Relaxed structures from a DFT study of the reaction Ru(dmbd)(CO)3 → C9H9O3Ru* + H* (dissociative adsorption; dmbd = 2,3-dimethylbutadiene) on Pt(111), with a quarter layer of O in fcc hollows (2×2)

They can include metastable forms and reference structures, such as a clean host or a free molecule. Learned potentials proposed many of the starting structures, and made any amorphous part.

A slab (C9H10O7Pt64Ru), relaxed in r2SCAN+rVV10 with the first 32 atoms held:
91
Lattice="11.1024 0 0 -5.5512 9.615 0 0 0 27.5" pbc="T T F"
Pt 0 1.603 6
Pt 2.776 1.603 6
Pt 5.551 1.603 6
Pt 8.327 1.603 6
Pt -1.388 4.006 6
Pt 1.388 4.006 6
Pt 4.163 4.006 6
Pt 6.939 4.006 6
Pt -2.776 6.41 6
Pt 0 6.41 6
Pt 2.776 6.41 6
Pt 5.551 6.41 6
Pt -4.163 8.814 6
Pt -1.388 8.814 6
Pt 1.388 8.814 6
Pt 4.163 8.814 6
Pt 1.388 0.801 8.266
Pt 4.163 0.801 8.266
Pt 6.939 0.801 8.266
Pt 9.715 0.801 8.266
Pt 0 3.205 8.266
Pt 2.776 3.205 8.266
Pt 5.551 3.205 8.266
Pt 8.327 3.205 8.266
Pt -1.388 5.609 8.266
Pt 1.388 5.609 8.266
Pt 4.163 5.609 8.266
Pt 6.939 5.609 8.266
Pt -2.776 8.012 8.266
Pt 0 8.012 8.266
Pt 2.776 8.012 8.266
Pt 5.551 8.012 8.266
Pt 2.773 0.007 10.494
Pt 8.333 0.014 10.493
Pt 11.091 0.011 10.495
Pt -1.39 2.426 10.543
Pt 4.16 2.394 10.49
Pt -2.763 4.802 10.52
Pt -0.025 4.792 10.545
Pt 2.754 4.811 10.488
Pt 5.561 4.808 10.476
Pt -4.16 7.207 10.482
Pt 1.375 7.199 10.49
Pt -0.001 9.614 10.49
Pt 1.382 2.406 10.628
Pt 6.943 2.402 10.638
Pt -1.391 7.208 10.64
Pt 4.14 7.223 10.606
Pt 4.161 4.01 12.699
Pt -4.166 8.809 12.733
Pt 1.392 8.806 12.726
Pt 5.596 1.623 12.839
Pt 6.94 3.948 12.82
Pt -2.742 6.443 12.834
Pt 5.527 6.429 12.778
Pt -1.39 8.779 12.826
Pt 0.042 1.622 12.858
Pt 2.717 1.634 12.864
Pt 8.284 1.599 12.863
Pt 1.383 3.954 12.863
Pt -0.022 6.445 12.853
Pt 2.832 6.437 12.852
Pt 4.168 8.746 12.857
Pt -1.412 4.027 12.978
O 4.163 0.809 14.012
O 9.719 0.775 14.018
O 1.406 5.611 14.025
O 7.096 5.494 14.197
H 4.76 4.47 14.91
C -1.484 3.977 14.974
H 5.162 6.611 15.262
H 4.951 2.811 15.538
O -0.763 3.26 15.584
C 4.874 3.86 15.82
C -1.961 6.84 15.769
O -1.4 7.831 15.886
Ru -2.899 5.235 16.025
H 3.946 4.002 16.386
C 5.201 6.711 16.352
H 6.943 2.393 16.639
H 5.495 7.733 16.591
C 6.01 4.3 16.668
H 4.179 6.554 16.712
C 6.12 5.722 16.993
C 6.974 3.389 17.063
C -1.714 4.923 17.435
C 7.095 6.133 17.892
H 7.545 3.493 17.974
H -3.864 7.195 18.057
O -0.977 4.747 18.29
H 7.429 5.488 18.693

A slab (C9H10O7Pt64Ru), relaxed in r2SCAN+rVV10 with the first 32 atoms held:
91
Lattice="11.1024 0 0 -5.5512 9.615 0 0 0 27.5" pbc="T T F"
Pt 0 1.603 6
Pt 2.776 1.603 6
Pt 5.551 1.603 6
Pt 8.327 1.603 6
Pt -1.388 4.006 6
Pt 1.388 4.006 6
Pt 4.163 4.006 6
Pt 6.939 4.006 6
Pt -2.776 6.41 6
Pt 0 6.41 6
Pt 2.776 6.41 6
Pt 5.551 6.41 6
Pt -4.163 8.814 6
Pt -1.388 8.814 6
Pt 1.388 8.814 6
Pt 4.163 8.814 6
Pt 1.388 0.801 8.266
Pt 4.163 0.801 8.266
Pt 6.939 0.801 8.266
Pt 9.715 0.801 8.266
Pt 0 3.205 8.266
Pt 2.776 3.205 8.266
Pt 5.551 3.205 8.266
Pt 8.327 3.205 8.266
Pt -1.388 5.609 8.266
Pt 1.388 5.609 8.266
Pt 4.163 5.609 8.266
Pt 6.939 5.609 8.266
Pt -2.776 8.012 8.266
Pt 0 8.012 8.266
Pt 2.776 8.012 8.266
Pt 5.551 8.012 8.266
Pt 2.773 0.008 10.494
Pt 8.333 0.013 10.492
Pt 11.091 0.011 10.496
Pt -1.39 2.426 10.543
Pt 4.16 2.395 10.49
Pt -2.763 4.802 10.52
Pt -0.025 4.791 10.545
Pt 2.754 4.811 10.489
Pt 5.56 4.808 10.476
Pt -4.16 7.206 10.483
Pt 1.375 7.199 10.49
Pt -0.001 9.614 10.489
Pt 1.382 2.406 10.629
Pt 6.942 2.402 10.637
Pt -1.39 7.208 10.638
Pt 4.141 7.221 10.607
Pt 4.16 4.009 12.7
Pt -4.166 8.809 12.733
Pt 1.392 8.806 12.726
Pt 5.595 1.623 12.839
Pt 6.939 3.948 12.819
Pt -2.741 6.445 12.834
Pt 5.526 6.429 12.78
Pt -1.389 8.781 12.822
Pt 0.041 1.622 12.857
Pt 2.717 1.634 12.865
Pt 8.283 1.599 12.862
Pt 1.382 3.954 12.866
Pt -0.021 6.445 12.851
Pt 2.832 6.435 12.854
Pt 4.167 8.744 12.857
Pt -1.412 4.029 12.976
O 4.163 0.81 14.012
O 9.718 0.773 14.016
O 1.404 5.611 14.028
O 7.09 5.5 14.193
H 4.788 4.467 14.916
C -1.495 3.97 14.971
H 5.145 6.607 15.271
H 4.985 2.815 15.558
O -0.801 3.23 15.584
C -1.962 6.866 15.749
C 4.905 3.865 15.831
O -1.403 7.858 15.868
Ru -2.891 5.257 16.019
H 3.979 4.011 16.398
C 5.208 6.722 16.358
H 5.508 7.747 16.575
H 6.983 2.416 16.662
C 6.038 4.317 16.678
H 4.194 6.572 16.743
C 6.138 5.741 16.994
C 7.007 3.416 17.08
C -1.687 4.956 17.415
C 7.121 6.163 17.882
H 7.575 3.528 17.992
H -3.842 7.226 18.038
O -0.939 4.783 18.26
H 7.462 5.526 18.687

A slab (C9H10O7Pt64Ru), relaxed in r2SCAN+rVV10 with the first 32 atoms held:
91
Lattice="11.1024 0 0 -5.5512 9.615 0 0 0 27.5" pbc="T T F"
Pt 0 1.603 6
Pt 2.776 1.603 6
Pt 5.551 1.603 6
Pt 8.327 1.603 6
Pt -1.388 4.006 6
Pt 1.388 4.006 6
Pt 4.163 4.006 6
Pt 6.939 4.006 6
Pt -2.776 6.41 6
Pt 0 6.41 6
Pt 2.776 6.41 6
Pt 5.551 6.41 6
Pt -4.163 8.814 6
Pt -1.388 8.814 6
Pt 1.388 8.814 6
Pt 4.163 8.814 6
Pt 1.388 0.801 8.266
Pt 4.163 0.801 8.266
Pt 6.939 0.801 8.266
Pt 9.715 0.801 8.266
Pt 0 3.205 8.266
Pt 2.776 3.205 8.266
Pt 5.551 3.205 8.266
Pt 8.327 3.205 8.266
Pt -1.388 5.609 8.266
Pt 1.388 5.609 8.266
Pt 4.163 5.609 8.266
Pt 6.939 5.609 8.266
Pt -2.776 8.012 8.266
Pt 0 8.012 8.266
Pt 2.776 8.012 8.266
Pt 5.551 8.012 8.266
Pt 2.78 0.003 10.5
Pt 5.549 0.001 10.498
Pt 8.338 0.002 10.49
Pt 11.095 0.004 10.492
Pt -1.386 2.424 10.533
Pt 4.163 2.398 10.499
Pt -2.759 4.801 10.52
Pt -0.013 4.797 10.53
Pt 2.766 4.809 10.494
Pt 5.557 4.811 10.49
Pt 1.391 7.201 10.489
Pt 6.939 7.201 10.491
Pt 1.393 2.4 10.621
Pt 6.936 2.398 10.615
Pt -1.387 7.22 10.617
Pt 4.165 7.205 10.621
Pt 4.165 4.002 12.73
Pt -4.161 8.812 12.727
Pt 1.39 8.81 12.728
Pt 0.056 1.613 12.838
Pt 8.278 1.603 12.829
Pt 1.397 3.95 12.846
Pt 6.929 3.957 12.813
Pt -2.731 6.452 12.83
Pt -0.036 6.451 12.823
Pt 2.731 1.629 12.869
Pt 5.595 1.625 12.856
Pt -1.393 3.99 12.923
Pt 2.83 6.432 12.857
Pt 5.501 6.436 12.86
Pt 4.165 8.739 12.854
Pt -1.385 8.765 12.863
O 4.167 0.801 14.022
O 9.72 0.777 13.999
O 1.39 5.612 14.006
O 6.948 5.607 14.01
H 7.389 3.1 15.069
C -1.294 4.227 15.053
H -2.32 4.699 15.09
H -0.509 4.971 15.164
H 0.657 1.862 15.658
C -1.069 3.079 15.942
C 7.62 2.685 16.049
H 1.022 3.543 16.035
C 0.349 2.718 16.269
C 8.945 2.257 16.356
H 9.406 0.212 16.507
H 6.8 2.13 16.492
C 7.035 5.509 17.022
O 6.102 6.161 17.007
Ru 8.582 4.346 17.11
C 9.169 1.034 17.189
H 0.475 2.441 17.315
H 8.265 0.766 17.735
C -1.222 5.612 17.78
H 9.995 1.133 17.891
O -0.442 6.351 18.163
C 8.178 3.75 18.824
O 7.938 3.36 19.874

A slab (C9H10O7Pt64Ru), relaxed in r2SCAN+rVV10 with the first 32 atoms held:
91
Lattice="11.1024 0 0 -5.5512 9.615 0 0 0 27.5" pbc="T T F"
Pt 0 1.602 6
Pt 2.776 1.602 6
Pt 5.551 1.602 6
Pt 8.327 1.602 6
Pt -1.388 4.006 6
Pt 1.388 4.006 6
Pt 4.163 4.006 6
Pt 6.939 4.006 6
Pt -2.776 6.41 6
Pt 0 6.41 6
Pt 2.776 6.41 6
Pt 5.551 6.41 6
Pt -4.163 8.814 6
Pt -1.388 8.814 6
Pt 1.388 8.814 6
Pt 4.163 8.814 6
Pt 1.388 0.801 8.266
Pt 4.163 0.801 8.266
Pt 6.939 0.801 8.266
Pt 9.715 0.801 8.266
Pt 0 3.205 8.266
Pt 2.776 3.205 8.266
Pt 5.551 3.205 8.266
Pt 8.327 3.205 8.266
Pt -1.388 5.609 8.266
Pt 1.388 5.609 8.266
Pt 4.163 5.609 8.266
Pt 6.939 5.609 8.266
Pt -2.776 8.012 8.266
Pt 0 8.012 8.266
Pt 2.776 8.012 8.266
Pt 5.551 8.012 8.266
Pt 2.785 0.001 10.494
Pt 11.096 0.003 10.489
Pt 4.159 2.393 10.488
Pt 9.715 2.394 10.49
Pt 0.007 4.812 10.492
Pt 2.763 4.809 10.489
Pt 5.553 4.808 10.497
Pt 8.323 4.811 10.5
Pt 1.385 7.232 10.532
Pt 6.939 7.206 10.499
Pt 0.013 9.604 10.53
Pt 2.76 9.608 10.519
Pt 1.385 2.397 10.621
Pt 6.938 2.412 10.616
Pt -1.393 7.207 10.622
Pt 4.166 7.206 10.615
Pt -1.391 4.003 12.728
Pt 4.16 4.003 12.727
Pt -4.165 8.809 12.729
Pt 5.585 1.644 12.821
Pt 8.281 1.643 12.829
Pt -0.057 6.42 12.841
Pt 2.822 6.41 12.826
Pt -1.397 8.757 12.846
Pt 4.173 8.764 12.815
Pt 0.05 1.627 12.86
Pt 2.721 1.625 12.858
Pt 1.384 3.932 12.854
Pt 6.936 3.956 12.862
Pt -2.732 6.436 12.867
Pt 5.506 6.432 12.854
Pt 1.392 8.798 12.923
O 4.161 0.805 14.007
O 9.706 0.8 14.011
O 1.382 5.585 13.999
O 6.934 5.608 14.02
H 3.67 7.801 15.069
C 1.307 9.046 15.052
H 2.356 9.466 15.086
H 6.112 0.213 15.162
H -0.763 6.797 15.641
C 1.028 7.913 15.946
C 3.42 7.406 16.052
H -1.036 8.487 16.054
C -0.407 7.622 16.27
C 2.075 7.042 16.361
H 1.5 5.026 16.521
H 4.212 6.815 16.499
C 9.704 0.569 17.015
O -0.425 1.159 16.995
Ru 2.541 9.114 17.106
C 1.792 5.834 17.199
H -0.546 7.33 17.31
H 2.685 5.514 17.735
C 6.865 0.843 17.764
H 0.982 5.983 17.911
O 6.133 1.633 18.137
C 2.908 8.502 18.823
O 3.128 8.103 19.874

A slab (C9H10O7Pt64Ru), relaxed in r2SCAN+rVV10 with the first 32 atoms held:
91
Lattice="11.1024 0 0 -5.5512 9.615 0 0 0 27.5" pbc="T T F"
Pt 0 1.602 6
Pt 2.776 1.602 6
Pt 5.551 1.602 6
Pt 8.327 1.602 6
Pt -1.388 4.006 6
Pt 1.388 4.006 6
Pt 4.163 4.006 6
Pt 6.939 4.006 6
Pt -2.776 6.41 6
Pt 0 6.41 6
Pt 2.776 6.41 6
Pt 5.551 6.41 6
Pt -4.163 8.814 6
Pt -1.388 8.814 6
Pt 1.388 8.814 6
Pt 4.163 8.814 6
Pt 1.388 0.801 8.266
Pt 4.163 0.801 8.266
Pt 6.939 0.801 8.266
Pt 9.715 0.801 8.266
Pt 0 3.205 8.266
Pt 2.776 3.205 8.266
Pt 5.551 3.205 8.266
Pt 8.327 3.205 8.266
Pt -1.388 5.609 8.266
Pt 1.388 5.609 8.266
Pt 4.163 5.609 8.266
Pt 6.939 5.609 8.266
Pt -2.776 8.012 8.266
Pt 0 8.012 8.266
Pt 2.776 8.012 8.266
Pt 5.551 8.012 8.266
Pt 5.529 0.001 10.49
Pt -1.379 2.392 10.473
Pt 4.167 2.404 10.482
Pt -2.785 4.831 10.48
Pt 0.012 4.817 10.488
Pt 2.786 4.815 10.491
Pt 5.567 4.871 10.546
Pt 1.389 7.211 10.484
Pt -5.53 9.594 10.537
Pt 2.793 9.607 10.486
Pt 1.402 2.405 10.596
Pt 6.932 2.402 10.57
Pt -1.39 7.22 10.6
Pt 4.174 7.212 10.632
Pt 6.896 7.228 10.641
Pt -2.816 9.574 10.55
Pt -1.359 4.006 12.697
Pt 4.187 4.004 12.719
Pt 1.38 8.816 12.72
Pt 2.753 1.627 12.81
Pt 5.618 1.63 12.833
Pt 8.282 1.626 12.796
Pt 0.062 1.653 12.806
Pt 6.976 3.912 12.783
Pt 1.409 3.95 12.846
Pt -2.691 6.438 12.808
Pt -0.03 6.441 12.85
Pt 2.798 6.455 12.805
Pt 4.137 8.767 12.831
Pt -1.384 8.755 12.864
Pt -4.195 8.816 13.114
Pt 5.391 6.397 13.338
O 9.719 0.846 13.95
O 4.197 0.812 13.975
O 7.108 5.479 13.979
O 1.396 5.598 13.999
C -4.205 9.338 15.066
C 4.8 6.02 15.326
H 2.925 9.11 15.461
O 1.902 0.613 15.592
O 4.248 5.056 15.678
Ru 5.712 7.749 15.797
C -3.719 6.977 16.148
H 9.31 1.616 16.158
C 3.534 8.598 16.194
H -0.066 1.612 16.548
O -2.73 6.542 16.53
H 3.119 7.672 16.566
C 10.059 1.233 16.845
C 4.456 9.353 16.928
C 5.412 8.644 17.742
H 9.85 1.628 17.845
C 5.236 7.225 17.811
H 4.245 6.79 17.86
H 1.345 0.58 17.993
H 5.987 6.661 18.354
C -4.64 9.357 18.535
H -3.839 8.67 18.811
H 0.472 0.127 19.46

A slab (C9H10O7Pt64Ru), relaxed in r2SCAN+rVV10 with the first 32 atoms held:
91
Lattice="11.1024 0 0 -5.5512 9.615 0 0 0 27.5" pbc="T T F"
Pt 0 1.603 6
Pt 2.776 1.603 6
Pt 5.551 1.603 6
Pt 8.327 1.603 6
Pt -1.388 4.006 6
Pt 1.388 4.006 6
Pt 4.163 4.006 6
Pt 6.939 4.006 6
Pt -2.776 6.41 6
Pt 0 6.41 6
Pt 2.776 6.41 6
Pt 5.551 6.41 6
Pt -4.163 8.814 6
Pt -1.388 8.814 6
Pt 1.388 8.814 6
Pt 4.163 8.814 6
Pt 1.388 0.801 8.266
Pt 4.163 0.801 8.266
Pt 6.939 0.801 8.266
Pt 9.715 0.801 8.266
Pt 0 3.205 8.266
Pt 2.776 3.205 8.266
Pt 5.551 3.205 8.266
Pt 8.327 3.205 8.266
Pt -1.388 5.609 8.266
Pt 1.388 5.609 8.266
Pt 4.163 5.609 8.266
Pt 6.939 5.609 8.266
Pt -2.776 8.012 8.266
Pt 0 8.012 8.266
Pt 2.776 8.012 8.266
Pt 5.551 8.012 8.266
Pt 4.167 2.378 10.474
Pt 6.923 2.37 10.541
Pt 9.714 2.39 10.464
Pt -2.778 4.842 10.488
Pt 0.009 4.829 10.483
Pt 2.767 4.85 10.534
Pt 5.552 4.812 10.463
Pt -2.781 9.603 10.529
Pt 0.044 9.576 10.546
Pt 2.781 9.591 10.54
Pt 5.555 9.577 10.525
Pt 1.409 2.404 10.566
Pt -4.127 7.237 10.571
Pt -1.374 7.238 10.615
Pt 1.427 7.223 10.606
Pt 4.145 7.216 10.572
Pt 4.202 3.949 12.7
Pt -1.416 4.012 12.698
Pt 5.612 6.365 12.745
Pt 0.057 1.638 12.754
Pt 2.731 1.622 12.826
Pt 5.62 1.637 12.837
Pt 8.244 1.682 12.768
Pt 1.355 3.916 12.808
Pt 6.945 4.042 12.751
Pt -0.088 6.456 12.792
Pt -1.384 8.776 12.83
Pt -2.808 6.387 12.948
Pt 4.233 8.714 12.87
Pt -4.187 8.8 13.015
Pt 1.456 8.808 13.037
Pt 2.924 6.347 13.097
O 9.698 0.86 13.873
O 4.161 0.822 13.989
O 1.216 5.515 13.979
O -2.797 6.251 14.933
C 3.646 5.937 14.965
C 1.74 9.131 15.006
H -2.194 5.526 15.145
C -4.195 9.015 15.115
H 1.621 0.445 15.273
O 3.86 4.869 15.403
H -3.365 8.349 15.358
Ru 3.435 7.853 15.482
H 0.012 1.774 15.606
H 6.033 6.523 15.642
O 6.692 0.235 15.711
C 5.722 8.628 15.898
C 5.442 7.247 16.196
H 9.47 1.867 16.252
C -0.646 1.422 16.397
C 4.806 9.549 16.489
C 2.179 7.076 16.616
H 5.276 6.958 17.229
O 1.414 6.641 17.349
C 3.787 8.975 17.318
H -0.263 1.786 17.357
H 8.543 0.031 17.632
H 4.063 8.244 18.071

A slab (C9H10O7Pt64Ru), relaxed in r2SCAN+rVV10 with the first 32 atoms held:
91
Lattice="11.1024 0 0 -5.5512 9.615 0 0 0 27.5" pbc="T T F"
Pt 0 1.602 6
Pt 2.776 1.602 6
Pt 5.551 1.602 6
Pt 8.327 1.602 6
Pt -1.388 4.006 6
Pt 1.388 4.006 6
Pt 4.163 4.006 6
Pt 6.939 4.006 6
Pt -2.776 6.41 6
Pt 0 6.41 6
Pt 2.776 6.41 6
Pt 5.551 6.41 6
Pt -4.163 8.814 6
Pt -1.388 8.814 6
Pt 1.388 8.814 6
Pt 4.163 8.814 6
Pt 1.388 0.801 8.266
Pt 4.163 0.801 8.266
Pt 6.939 0.801 8.266
Pt 9.715 0.801 8.266
Pt 0 3.205 8.266
Pt 2.776 3.205 8.266
Pt 5.551 3.205 8.266
Pt 8.327 3.205 8.266
Pt -1.388 5.609 8.266
Pt 1.388 5.609 8.266
Pt 4.163 5.609 8.266
Pt 6.939 5.609 8.266
Pt -2.776 8.012 8.266
Pt 0 8.012 8.266
Pt 2.776 8.012 8.266
Pt 5.551 8.012 8.266
Pt 5.54 0.007 10.485
Pt 8.343 0.009 10.494
Pt -1.38 2.4 10.496
Pt 4.159 2.389 10.484
Pt -2.779 4.841 10.51
Pt 0.002 4.808 10.498
Pt 2.767 4.805 10.492
Pt 5.556 4.827 10.503
Pt 1.382 7.217 10.485
Pt -5.53 9.595 10.538
Pt -2.804 9.594 10.527
Pt 1.377 2.398 10.612
Pt 6.954 2.38 10.558
Pt -1.382 7.218 10.6
Pt 4.147 7.228 10.611
Pt 6.923 7.209 10.616
Pt -1.403 4.018 12.741
Pt 4.163 3.992 12.712
Pt 1.39 8.838 12.724
Pt 2.723 1.636 12.836
Pt 5.645 1.681 12.826
Pt 6.95 4.042 12.781
Pt -0.05 6.447 12.817
Pt 2.801 6.444 12.797
Pt -1.366 8.772 12.786
Pt 4.154 8.762 12.824
Pt 0.04 1.619 12.859
Pt 8.272 1.668 12.854
Pt 1.374 3.944 12.863
Pt -2.793 6.397 12.943
Pt 5.534 6.357 12.922
Pt -4.15 8.794 12.988
O 4.198 0.833 13.943
O 9.7 0.803 14.004
O 1.381 5.608 14.004
O 5.318 6.177 14.913
H 4.499 5.685 15.057
C -2.898 6.515 15.06
C -4.124 8.718 15.091
H 7.249 6.003 15.175
H -2.007 5.914 15.307
H 6.04 8.209 15.308
H 1.433 0.125 15.459
C -2.941 7.929 15.5
H -0.334 6.989 15.645
H 3.985 0.985 16.081
C -1.826 8.489 16.201
C -0.692 7.646 16.434
C 3.669 0.244 16.815
H 0.094 8.046 17.064
H 2.668 0.503 17.157
Ru -2.432 6.695 17.382
H 4.352 0.299 17.663
C 6.845 6.18 17.819
C -1.484 5.144 18.008
O 5.783 5.877 18.098
O -0.878 4.264 18.408
C -2.26 7.569 19.007
O -2.143 8.128 20
